Relaxed structures: amorphous SiO2/HfO2 with an oxide layer of 75% Y and 25% V

Each slab has the added oxide between SiO2 below and HfO2 above. Learned potentials melted, quenched and relaxed it. DFT then relaxed only its middle, for up to 12 steps.

A slab (Hf24O110Si24V2Y6), relaxed in r2SCAN:
166
Lattice="10.5 0 0 0 10.5 0 0 0 29" pbc="T T F"
O 7.79 6.24 5.063
O 4.939 6.402 5.115
O 10.41 6.859 5.053
O 6.233 4.165 5.288
O 9.533 4.225 5.393
O 2.525 7.428 5.438
O 0.733 9.463 5.424
O 2.498 0.951 5.603
Si 6.339 5.727 5.618
Si 9.263 5.832 5.646
O 10.414 1.648 5.71
O 7.831 2.153 5.685
O 5.089 1.95 5.847
Si 0.988 7.881 5.774
Si 1.001 0.464 6.051
Si 9.294 2.764 6.119
Si 6.422 2.822 6.156
Si 3.802 6.824 6.23
Si 3.625 1.691 6.515
O 2.949 3.075 7.001
O 6.349 5.993 7.225
O 4.55 7.909 7.195
O 3.467 5.588 7.263
O 9.305 6.053 7.27
O 0.857 7.606 7.376
O 1.061 4.887 7.613
O 0.977 0.293 7.657
O 3.947 0.714 7.748
O 9.174 3.035 7.743
O 6.599 3.22 7.743
O 7.126 8.416 7.7
Si 2.572 4.368 7.876
Si 5.906 7.375 7.93
Si 0.24 6.236 8.006
O 9.079 9.995 8.388
O 6.504 0.295 8.493
Si 7.905 3.385 8.72
Si 7.565 9.588 8.719
Si 4.981 0.508 8.98
Si 0.023 10.452 8.96
O 2.895 4.165 9.407
O 5.537 7.085 9.452
O 7.959 4.733 9.6
O 0.197 6.359 9.585
O 4.571 9.589 9.683
O 7.809 2.19 9.854
O 10.066 1.096 10.008
O 0.705 9.379 9.98
O 4.854 1.666 10.126
O 7.767 9.904 10.359
Si 8.527 0.949 10.644
Si 3.027 4.469 10.975
Si 5.446 6.624 10.966
Si 7.964 4.981 11.23
O 4.336 5.458 11.178
Si 0.328 6.065 11.164
O 2.702 8.402 11.174
Si 4.062 9.235 11.157
O 6.921 6.252 11.45
Si 1.167 8.853 11.441
O 1.677 5.21 11.489
O 3.202 3.005 11.645
Si 4.288 1.76 11.667
O 9.484 5.357 11.66
O 5.056 8.032 11.838
O 3.894 0.146 11.939
O 0.377 7.514 11.874
O 8.588 0.941 12.225
O 7.442 3.846 12.177
O 1.127 9.815 12.747
O 5.183 2.1 12.938
Y 6.269 3.898 13.898
O 4.364 5.547 13.98
Y 8.015 10.473 13.986
Si 1.98 10.076 14.146
O 2.563 1.104 14.16
O 7.188 6.477 14.17
Y 4.992 7.827 14.203
O 3.212 9.017 14.341
O 6.017 9.655 14.414
O 7.071 1.929 14.624
O 1.904 3.995 14.846
Y 4.785 0.969 14.94
V 3.431 4.613 15.113
O 4.399 3.271 15.382
O 8.674 8.478 15.367
O 0.965 10.136 15.431
V 8.048 6.9 15.547
O 9.084 0.692 15.755
Y 1.352 1.974 15.847
O 6.936 4.16 16.075
O 9.371 5.901 16.171
Hf 7.958 2.241 16.375
O 9.884 3.138 16.395
O 3.35 5.641 16.557
O 3.253 0.914 16.713
O 6.736 6.798 16.703
O 6.234 1.045 16.908
Y 9.96 9.742 17.049
Hf 9.94 4.696 17.653
O 1.506 3.492 17.905
Hf 6.649 5.072 17.857
O 1.422 8.742 17.957
O 8.072 3.558 18.138
O 8.075 8.832 18.076
O 4.735 9.314 18.211
Hf 2.807 10.28 18.187
O 0.924 0.84 18.299
O 4.799 4.078 18.29
Hf 2.87 4.984 18.348
Hf 6.652 10.291 18.335
O 8.48 0.919 18.422
O 0.912 5.9 18.586
O 8.554 5.871 18.737
O 6.133 6.579 19.28
O 3.21 1.264 19.542
O 3.219 6.573 19.484
Hf 1.352 2.328 19.551
Hf 1.313 7.644 19.574
Hf 8.082 7.59 19.604
O 6.247 1.217 19.718
Hf 8.095 2.37 19.72
Hf 4.773 2.61 19.705
Hf 4.731 7.911 19.695
O 10.014 3.225 20.004
O 2.932 3.723 20.14
O 9.966 8.402 20.082
O 6.519 3.695 20.212
O 2.891 8.995 20.161
O 6.514 8.972 20.193
O 1.226 2.44 21.799
O 4.724 2.439 21.799
O 8.225 2.439 21.8
O 1.223 7.689 21.8
O 4.725 7.689 21.802
O 8.225 7.689 21.802
O 1.228 4.965 21.992
O 4.724 4.964 21.995
O 8.226 4.963 21.998
O 1.226 10.215 21.995
O 4.728 10.214 21.994
O 8.225 10.213 21.999
Hf 2.976 3.85 22.284
Hf 6.474 3.851 22.283
Hf 9.977 3.851 22.283
Hf 2.975 9.101 22.284
Hf 6.475 9.1 22.288
Hf 9.976 9.1 22.286
Hf 1.227 1.187 23.382
Hf 4.726 1.185 23.382
Hf 8.225 1.186 23.384
Hf 1.227 6.435 23.382
Hf 4.725 6.435 23.384
Hf 8.226 6.435 23.384
O 2.977 0.038 23.808
O 6.475 0.038 23.813
O 9.976 0.038 23.809
O 2.975 2.478 23.755
O 6.471 2.477 23.754
O 9.976 2.477 23.753
O 2.976 5.287 23.811
O 6.474 5.288 23.808
O 9.979 5.285 23.808
O 2.972 7.729 23.754
O 6.475 7.728 23.759
O 9.976 7.725 23.757

A slab (Hf24O110Si24V2Y6), relaxed in r2SCAN:
166
Lattice="10.5 0 0 0 10.5 0 0 0 29" pbc="T T F"
O 7.074 5.351 5.118
O 8.519 3.264 5.189
O 4.987 6.878 5.278
O 9.658 9.838 5.309
O 0.181 1.954 5.457
O 0.359 4.674 5.47
O 2.232 6.563 5.548
O 10.15 7.222 5.481
O 5.812 2.971 5.556
O 3.707 4.437 5.593
O 7.643 7.976 5.559
Si 7.146 3.866 5.786
Si 6.57 6.749 5.768
Si 9.993 3.36 5.88
Si 3.713 6.039 5.941
Si 0.732 6.16 6.049
Si 9.18 8.419 5.985
Si 0.029 0.477 6.109
O 3.584 1.677 6.201
Si 4.358 3.107 6.29
O 1.559 10.446 6.317
Si 2.772 0.63 7.159
O 7.267 3.893 7.411
O 6.54 6.491 7.357
O 9.819 3.483 7.492
O 3.912 6.239 7.545
O 9.779 0.637 7.553
O 9.44 8.628 7.604
O 0.684 6.24 7.679
O 3.672 9.899 7.761
O 4.418 3.445 7.86
O 2.139 1.494 8.388
Si 8.556 4.02 8.366
Si 5.299 6.483 8.368
Si 9.726 9.904 8.63
O 8.817 5.601 8.689
Si 3.303 2.733 8.905
O 5.121 8.018 8.903
Si 10.341 6.03 9.046
Si 3.846 8.969 9.095
O 2.59 4.023 9.467
O 2.532 8.131 9.543
O 0.571 9.748 9.497
O 8.574 0.048 9.624
O 8.37 2.929 9.572
O 5.553 5.559 9.646
O 10.434 7.377 9.915
O 4.17 1.994 10.075
O 0.328 4.876 10.053
Si 1.109 8.423 10.265
Si 8.673 1.524 10.413
O 4.216 9.857 10.422
Si 1.755 4.558 10.756
O 10.233 1.592 10.871
Si 3.794 0.786 11.1
Si 5.81 5.899 11.206
O 7.46 6.186 11.319
O 2.227 0.801 11.463
O 2.423 5.763 11.526
O 7.633 1.502 11.63
O 1.56 3.3 11.739
Si 0.982 1.802 11.844
O 5.124 7.261 11.781
O 1.215 8.531 11.885
O 5.369 4.671 12.119
O 4.84 0.797 12.32
Y 6.154 2.688 12.621
O 9.94 6.732 12.617
Y 5.681 9.186 12.655
V 8.254 6.506 12.819
Si 0.528 7.878 13.233
Y 3.521 6.404 13.264
O 0.545 1.634 13.379
O 7.558 7.966 13.418
O 7.962 5.109 13.745
O 10.129 8.888 14.086
O 1.614 7.158 14.183
O 4.469 8.502 14.215
O 2.821 2.529 14.329
O 5.497 2.187 14.505
Si 1.199 2.477 14.624
O 0.516 3.979 14.705
O 4.185 5.33 14.93
Si 4.091 2.081 15.243
O 8.178 2.754 15.17
Hf 9.243 4.529 15.31
O 7.598 10.458 15.32
Hf 8.59 8.66 15.409
O 9.42 6.571 15.576
O 3.932 0.605 15.966
O 0.884 1.733 15.969
Hf 4.056 8.907 16.144
V 7.749 1.447 16.207
O 7.062 7.627 16.201
O 2.14 9.162 16.302
O 4.165 3.01 16.585
Y 0.877 7.361 16.585
Hf 4.247 5.056 16.784
O 9.828 8.989 16.966
O 3.619 7.086 17.145
O 9.086 1.181 17.28
O 6.475 1.765 17.276
O 8.879 4.503 17.258
Y 1.038 0.227 17.358
O 5.245 9.701 17.584
O 6.108 5.125 17.686
Hf 7.725 6.483 17.651
O 2.522 4.826 17.878
Hf 4.493 1.25 18.006
O 9.699 6.574 18.31
O 2.527 1.627 18.362
O 1.339 7.988 18.715
O 7.507 8.053 18.877
O 0.284 2.963 19.105
O 4.535 2.97 19.175
Hf 9.643 4.695 19.177
Hf 2.888 6.85 19.22
Hf 9.208 1.511 19.288
Hf 2.362 3.416 19.311
Y 9.691 8.553 19.396
Hf 5.889 9.169 19.437
O 0.232 0.126 19.503
O 7.98 3.103 19.476
Hf 6.167 4.07 19.463
O 4.319 8.093 19.635
O 7.876 0.069 19.802
O 4.678 0.323 19.787
O 4.312 5.37 19.835
O 7.768 5.523 19.758
O 1.03 5.31 19.855
O 2.586 1.735 21.41
O 6.091 1.731 21.41
O 9.588 1.734 21.413
O 2.585 6.986 21.412
O 6.09 6.982 21.407
O 9.591 6.983 21.407
O 2.589 4.456 21.607
O 6.089 4.454 21.6
O 9.59 4.455 21.609
O 2.588 9.707 21.609
O 6.09 9.703 21.603
O 9.588 9.706 21.604
Hf 0.837 0.321 21.896
Hf 4.34 0.319 21.892
Hf 7.839 0.321 21.894
Hf 0.84 5.571 21.895
Hf 4.339 5.57 21.891
Hf 7.84 5.569 21.89
Hf 2.589 2.983 22.996
Hf 6.089 2.984 22.993
Hf 9.588 2.983 23
Hf 2.588 8.234 22.997
Hf 6.089 8.232 22.993
Hf 9.588 8.232 22.993
O 0.838 1.689 23.371
O 4.338 1.687 23.365
O 7.839 1.688 23.369
O 0.839 4.131 23.423
O 4.34 4.129 23.418
O 7.835 4.131 23.42
O 0.837 6.938 23.37
O 4.341 6.936 23.366
O 7.84 6.938 23.363
O 0.836 9.381 23.421
O 4.34 9.378 23.42
O 7.838 9.38 23.42

A slab (Hf24O110Si24V2Y6), relaxed in r2SCAN:
166
Lattice="10.5 0 0 0 10.5 0 0 0 29" pbc="T T F"
O 1.726 0.815 5.076
O 8.563 4.352 5.13
O 8.873 7.211 5.209
O 9.904 9.843 5.197
O 4.494 1.259 5.275
O 7.326 1.817 5.4
O 9.898 2.016 5.434
O 2.766 3.223 5.457
Si 0.227 0.651 5.738
O 5.592 3.574 5.681
O 6.58 5.995 5.739
Si 2.967 1.622 5.769
Si 8.563 2.838 5.816
Si 8.208 5.837 5.786
Si 5.797 2.002 5.943
O 1.761 5.754 5.962
Si 9.53 8.482 6.025
Si 2.728 4.519 6.411
Si 5.654 4.928 6.547
O 0.451 7.987 6.579
O 4.114 5.325 6.673
Si 1.43 6.865 7.113
O 8.553 8.902 7.238
O 0.432 0.506 7.354
O 2.876 1.287 7.363
O 8.455 3.114 7.429
O 8.64 5.703 7.357
O 5.712 1.647 7.514
O 2.737 7.598 7.743
O 2.188 3.916 7.826
O 6.353 4.644 7.993
Si 7.969 4.474 8.203
Si 1.719 0.686 8.338
O 0.811 6.047 8.365
Si 8.082 9.222 8.736
O 6.681 10.021 8.656
Si 6.121 1.009 8.918
O 2.014 9.809 9.105
Si 2.747 8.317 9.246
O 1.322 1.943 9.393
Si 2.002 3.515 9.365
O 9.243 10.013 9.506
O 7.825 7.815 9.565
O 7.146 1.909 9.707
O 4.785 0.729 9.816
O 8.291 4.388 9.758
Si 0.796 6.157 9.965
O 4.16 8.665 9.975
O 3.436 3.47 10.091
O 1.936 7.308 10.246
O 1.09 4.554 10.262
Y 9.99 0.946 10.738
O 9.975 6.695 10.742
Si 4.654 9.982 10.838
Si 8.48 7.313 10.945
Y 7.135 3.273 11.273
O 6.077 9.721 11.634
Si 3.603 3.595 11.711
O 7.56 6.204 11.724
O 8.185 0.931 11.944
O 3.524 10.438 11.883
O 8.549 8.65 11.967
O 0.806 0.02 12.08
O 5.119 3.22 12.148
O 2.363 2.708 12.335
O 3.381 5.076 12.339
Si 7.542 9.983 12.313
Si 2.21 10.378 12.834
O 8.113 4.079 13.25
Si 7.574 5.611 13.253
O 2.318 8.901 13.533
Si 1.995 2.506 13.946
O 6.066 5.634 13.873
O 7.647 9.896 13.924
O 2.336 0.902 14.099
Hf 4.167 4.991 14.16
O 8.34 6.645 14.2
O 0.472 2.818 14.326
Y 9.372 8.407 14.476
O 3.55 6.777 14.735
O 3.101 3.381 14.773
V 3.457 8.477 14.808
O 5.033 9.106 14.78
Y 9.099 3.268 15.294
O 0.474 7.392 15.459
Y 6.649 10.331 15.794
Y 6.52 6.506 16.019
O 8.078 1.511 16.143
O 4.814 4.933 16.177
O 7.928 8.509 16.212
O 8.005 4.92 16.278
O 2.826 8.957 16.254
O 1.685 5.108 16.55
Si 0.87 6.494 16.703
Hf 3.41 4.401 17.447
O 10.028 6.337 17.69
O 4.848 7.427 17.66
O 9.701 3.216 17.754
O 4.442 2.649 17.902
O 1.797 7.202 17.901
O 4.367 0.004 18.038
O 9.596 10.242 17.971
O 7.045 10.267 18.005
O 2.081 2.807 18.055
Hf 8.418 1.523 18.226
O 7.164 3.214 18.208
O 7.337 6.714 18.159
O 2.004 10.488 18.242
Hf 8.395 4.88 18.281
Hf 8.345 8.61 18.266
Hf 3.225 8.675 18.284
V 3.184 1.419 18.689
O 4.559 5.016 19.062
Hf 5.687 6.799 19.437
Hf 0.552 3.271 19.457
Hf 5.702 3.271 19.528
Hf 0.453 10.224 19.524
Hf 0.591 6.655 19.565
O 9.85 8.345 19.597
Hf 5.71 10.257 19.594
O 9.877 1.546 19.707
O 9.805 4.94 19.773
O 1.829 4.983 19.903
O 4.541 8.542 19.874
O 7.078 8.573 19.93
O 7.023 1.442 19.959
O 4.38 1.49 20.012
O 6.956 4.997 19.991
O 1.858 8.519 19.991
O 1.874 1.53 20.054
O 0.661 3.25 21.645
O 0.659 6.752 21.647
O 0.658 10.25 21.646
O 5.91 3.25 21.651
O 5.908 6.753 21.652
O 5.907 10.251 21.652
O 3.189 3.251 21.845
O 8.438 3.252 21.849
O 3.187 6.751 21.846
O 8.436 6.754 21.849
O 3.186 10.251 21.846
O 8.435 10.252 21.849
Hf 2.075 1.501 22.129
Hf 7.324 1.502 22.137
Hf 2.076 4.999 22.13
Hf 7.326 5.002 22.135
Hf 2.074 8.501 22.13
Hf 7.322 8.502 22.139
Hf 4.661 3.25 23.235
Hf 9.913 3.251 23.233
Hf 4.659 6.75 23.236
Hf 9.912 6.752 23.233
Hf 4.658 10.251 23.236
Hf 9.911 10.251 23.233
O 0.706 1.502 23.601
O 5.955 1.501 23.608
O 0.707 4.999 23.601
O 5.956 5 23.606
O 0.706 8.502 23.604
O 5.954 8.501 23.611
O 3.514 1.502 23.659
O 8.766 1.502 23.662
O 3.515 5.001 23.66
O 8.768 5.004 23.661
O 3.514 8.501 23.658
O 8.767 8.503 23.662

A slab (Hf24O110Si24V2Y6), relaxed in r2SCAN:
166
Lattice="10.5 0 0 0 10.5 0 0 0 29" pbc="T T F"
O 9.453 1.031 5.113
O 2.692 1.472 5.125
O 0.976 9.902 5.105
O 3.265 4.152 5.347
O 9.105 8.671 5.311
O 3.424 9.337 5.298
O 4.354 6.725 5.371
O 8.498 3.562 5.494
Si 9.963 10.041 5.624
O 0.69 3.065 5.743
Si 2.359 10.477 5.72
O 5.934 4.643 5.782
O 8.193 6.123 5.838
Si 9.647 2.476 5.907
Si 2.338 2.895 5.875
Si 4.397 5.188 5.986
Si 4.208 8.184 6.118
Si 7.524 4.675 6.222
Si 8.807 7.499 6.444
O 5.645 8.907 6.396
O 9.979 10.101 7.246
O 10.143 7.243 7.308
O 2.252 0.192 7.352
O 2.799 2.696 7.432
O 9.347 2.107 7.471
O 3.351 7.867 7.471
O 7.481 0.161 7.598
O 3.961 5.355 7.554
O 7.769 8.031 7.551
Si 6.704 9.219 7.581
O 7.533 4.379 7.809
Si 9.003 0.622 8.028
Si 2.952 1.328 8.296
Si 3.072 6.487 8.306
O 1.5 6.109 8.44
O 4.458 0.77 8.56
Si 0.161 6.982 8.812
O 5.971 8.965 8.973
O 6.392 2.406 9.231
Si 7.154 3.859 9.26
O 8.982 0.806 9.649
O 1.99 1.582 9.584
O 9.531 6.158 9.663
O 0.708 8.235 9.661
O 3.75 6.33 9.844
Si 5.291 1.385 9.868
O 8.568 3.457 9.942
O 6.289 5.108 9.887
Si 6.316 9.037 10.531
Si 8.898 2.062 10.739
Si 5.235 6.083 10.669
O 5.672 0.042 10.863
O 4.411 2.234 10.87
O 7.859 9.083 11.035
Si 1.468 1.701 11.114
O 5.731 7.6 11.053
O 10.422 2.133 11.327
Si 9.648 5.791 11.277
O 0.639 5.242 11.454
Y 1.196 8.611 11.636
Y 2.676 4.811 11.685
O 1.63 0.263 11.829
O 7.93 2.015 12.029
O 4.787 5.284 11.972
O 9.706 7.343 11.955
O 2.257 2.731 12.087
O 8.477 5.058 12.074
Si 8.723 8.6 12.328
O 3.552 9.192 12.497
Y 4.022 1.062 12.696
O 2.396 6.872 12.773
O 9.916 9.622 12.77
Y 7.324 3.704 13.307
O 7.602 8.206 13.417
V 3.54 7.898 13.548
Y 0.441 0.712 13.946
O 5.309 2.674 13.92
O 5.129 7.286 13.946
O 2.53 0.998 14.28
Si 6.657 7.373 14.415
O 5.216 0.184 14.5
O 7.188 5.843 14.614
O 2.824 8.448 14.967
Si 5.739 1.615 15.077
O 8.979 3.755 15.154
O 7.339 2.036 15.287
O 8.812 10.115 15.355
O 9.356 7.502 15.633
O 6.747 8.158 15.851
Y 3.243 10.37 15.909
O 0.905 0.311 16.031
Hf 8.581 5.561 16.076
V 8.527 8.849 16.292
Si 8.327 2.745 16.494
O 5.015 1.53 16.582
O 9.837 2.394 17.315
O 7.884 4.118 17.308
O 10.075 5.697 17.562
O 7.624 6.541 17.626
O 7.504 1.754 17.679
O 4.759 6.097 17.658
O 9.858 9.112 17.681
O 4.712 9.354 17.658
O 1.918 2.303 17.846
O 1.954 9.257 17.83
O 7.359 9.413 17.831
O 1.967 5.751 17.949
Hf 0.638 0.566 17.96
Hf 5.882 7.608 18.024
Hf 5.975 0.486 18.099
Hf 0.746 4.037 18.183
Hf 0.728 7.467 18.213
Hf 3.573 5.758 19.231
O 4.368 3.926 19.298
Hf 8.418 5.664 19.3
O 9.622 0.59 19.359
O 4.408 0.708 19.351
Hf 3.236 2.379 19.448
Hf 8.424 2.379 19.39
Hf 8.601 9.235 19.441
Hf 3.307 9.314 19.37
O 9.754 3.987 19.498
O 9.722 7.418 19.548
O 4.474 7.651 19.609
O 1.873 0.494 19.779
O 1.907 7.629 19.807
O 7.14 7.577 19.81
O 7.103 0.54 19.863
O 1.847 3.987 19.85
O 7.246 4.048 19.887
O 3.055 2.298 21.485
O 8.306 2.297 21.487
O 3.055 5.792 21.483
O 8.305 5.794 21.488
O 3.054 9.297 21.481
O 8.303 9.295 21.486
O 0.527 2.3 21.682
O 5.777 2.293 21.675
O 0.525 5.796 21.679
O 5.777 5.79 21.68
O 0.526 9.297 21.681
O 5.776 9.291 21.677
Hf 1.642 0.548 21.967
Hf 6.892 0.543 21.968
Hf 1.645 4.048 21.97
Hf 6.895 4.042 21.968
Hf 1.64 7.546 21.965
Hf 6.891 7.542 21.969
Hf 4.309 2.291 23.069
Hf 9.558 2.297 23.072
Hf 4.306 5.789 23.069
Hf 9.557 5.794 23.072
Hf 4.304 9.291 23.066
Hf 9.554 9.295 23.071
O 3.011 0.543 23.44
O 8.261 0.545 23.443
O 3.014 4.046 23.445
O 8.263 4.045 23.445
O 3.01 7.547 23.436
O 8.259 7.548 23.444
O 0.203 0.547 23.493
O 5.453 0.542 23.49
O 0.206 4.048 23.498
O 5.456 4.038 23.494
O 0.202 7.544 23.494
O 5.451 7.54 23.493

A slab (Hf24O110Si24V2Y6), relaxed in r2SCAN:
166
Lattice="10.5 0 0 0 10.5 0 0 0 30" pbc="T T F"
O 9.097 1.572 5.47
O 8.231 4.339 5.558
O 7.171 6.848 5.56
O 8.261 9.441 5.615
O 0.413 10.182 5.859
Si 9.341 0.075 6.121
O 5.529 4.785 6.23
Si 7.1 5.345 6.24
Si 7.196 8.347 6.248
O 3.192 10.084 6.211
Si 8.939 3.014 6.262
O 5.653 8.899 6.265
O 5.599 0.946 6.444
O 2.897 3.779 6.683
O 10.487 3.394 6.772
Si 4.717 10.113 6.831
Si 1.708 10.411 6.843
O 1.726 1.472 7.281
O 7.702 2.66 7.285
Si 1.526 3.075 7.347
Si 4.393 4.19 7.289
Si 6.295 1.896 7.582
O 9.164 0.213 7.739
O 7.541 5.536 7.8
O 7.702 8.119 7.777
O 5.116 2.912 7.984
O 1.435 9.415 8.099
O 4.487 10.1 8.44
O 4.138 5.215 8.521
Si 7.386 6.855 8.744
O 6.744 0.899 8.774
O 1.603 3.578 8.88
Si 8.28 0.438 9.059
O 5.848 6.997 9.242
O 3.551 7.763 9.437
Si 4.399 6.387 9.587
Si 1.412 9.854 9.694
Si 4.165 9.258 9.769
O 8 9.574 9.945
O 0.691 0.781 9.955
O 8.389 6.664 9.975
O 8.777 1.502 10.141
Si 1.053 4.229 10.236
O 0.957 5.855 10.261
O 0.689 8.576 10.334
O 2.874 10.006 10.395
O 10.186 3.418 10.468
Si 10.212 1.808 10.774
O 5.396 9.252 10.794
O 4.124 5.806 11.087
Si 0.829 7.22 11.169
Si 6.981 9.456 11.239
O 1.952 3.738 11.494
Si 8.449 6.863 11.588
O 9.968 7.226 12.021
O 7.405 8.04 11.986
O 7.101 0.239 12.142
O 2.167 7.319 12.136
O 10.429 1.606 12.348
O 8.141 5.467 12.337
Si 3.45 6.292 12.502
Si 1.57 4.107 13.033
O 2.058 0.303 13.213
O 0.122 4.798 13.217
Y 6.908 1.936 13.353
O 2.792 5.111 13.418
O 4.431 7.173 13.381
Si 0.934 1.329 13.626
Si 8.988 4.782 13.602
Y 3.199 9.132 13.745
O 8.508 3.268 13.802
O 1.637 2.829 14.034
O 5.224 9.821 14.111
O 5.119 2.181 14.478
O 0.071 0.937 14.901
O 8.601 5.664 14.872
Y 6.137 6.66 14.945
O 6.001 4.547 15.057
O 7.569 0.795 15.155
V 6.27 10.049 15.405
O 2.094 8.592 15.452
O 7.261 8.628 15.455
Si 5.35 3.217 15.693
Hf 9.223 1.249 16.291
O 10.299 7.36 16.31
Y 1.914 3.909 16.465
O 2.071 6.058 16.477
O 4.812 6.884 16.512
O 6.528 2.718 16.73
O 10.114 3.09 16.703
Y 8.05 4.435 16.722
V 1.435 7.6 16.657
O 4.089 3.41 16.752
O 5.386 10.117 16.779
O 7.351 6.431 17.029
O 9.516 9.914 16.956
Hf 8.53 8.049 17.079
Hf 5.487 6.603 18.284
O 1.575 8.474 18.252
O 9.09 1.417 18.416
O 6.788 8.514 18.366
O 3.957 1.074 18.504
O 1.459 4.196 18.476
O 6.339 4.563 18.532
Hf 5.216 2.75 18.634
O 1.124 1.214 18.67
O 9.049 4.641 18.725
O 6.463 1.161 18.765
O 9.499 8.082 18.81
Hf 10.449 9.995 18.895
Hf 10.34 3 19.021
Hf 5.207 9.976 18.998
O 4.305 8.112 19.07
O 3.957 5.576 19.195
Hf 2.62 1.248 20.086
O 3.736 2.992 20.071
Hf 2.53 4.699 20.13
Hf 2.579 8.266 20.136
Hf 7.843 1.232 20.213
Hf 7.615 4.538 20.157
Y 7.917 8.292 20.23
O 9.126 10.187 20.343
O 8.976 2.907 20.543
O 6.777 6.377 20.52
O 1.236 9.814 20.548
O 3.719 10.04 20.455
O 6.403 2.93 20.582
O 1.594 6.503 20.635
O 1.203 2.933 20.665
O 6.479 9.996 20.669
O 2.441 1.191 22.309
O 7.693 1.199 22.316
O 2.443 4.695 22.31
O 7.693 4.689 22.315
O 2.442 8.193 22.314
O 7.692 8.193 22.314
O 5.165 1.194 22.505
O 10.414 1.193 22.504
O 5.165 4.692 22.508
O 10.415 4.694 22.506
O 5.166 8.193 22.509
O 10.414 8.194 22.508
Hf 1.029 2.944 22.791
Hf 6.283 2.943 22.801
Hf 1.03 6.444 22.796
Hf 6.279 6.442 22.798
Hf 1.03 9.944 22.794
Hf 6.28 9.945 22.796
Hf 3.693 1.192 23.894
Hf 8.946 1.193 23.899
Hf 3.693 4.691 23.897
Hf 8.945 4.692 23.899
Hf 3.694 8.192 23.898
Hf 8.944 8.193 23.898
O 2.399 2.944 24.264
O 4.841 2.941 24.323
O 7.65 2.946 24.278
O 10.094 2.942 24.319
O 2.399 6.444 24.271
O 4.841 6.442 24.323
O 7.65 6.444 24.271
O 10.092 6.443 24.322
O 2.399 9.947 24.269
O 4.84 9.943 24.32
O 7.65 9.947 24.269
O 10.092 9.943 24.322
